Relaxed crystal structures

Li6MoO6 (R-3), relaxed in r2SCAN:
{"group": "R-3", "cell": {"a": 7.777, "c": 6.911}, "sites": [["Li", "18f", 0.1026, 0.4021, -0.0091], ["Mo", "3a", 0, 0, 0], ["O", "18f", 0.1672, 0.225, 0.1603]]}

SnMo2O8 (P213), relaxed in r2SCAN:
{"group": "P2_13", "cell": {"a": 9.068}, "sites": [["Sn", "4a", -0.0003, -0.0003, -0.0003], ["Mo", "4a", 0.3369, 0.3369, 0.3369], ["Mo", "4a", 0.6087, 0.6087, 0.6087], ["O", "12b", 0.2084, 0.4347, 0.4517], ["O", "12b", 0.7972, 0.5749, 0.5636], ["O", "4a", 0.5005, 0.5005, 0.5005], ["O", "4a", 0.2294, 0.2294, 0.2294]]}
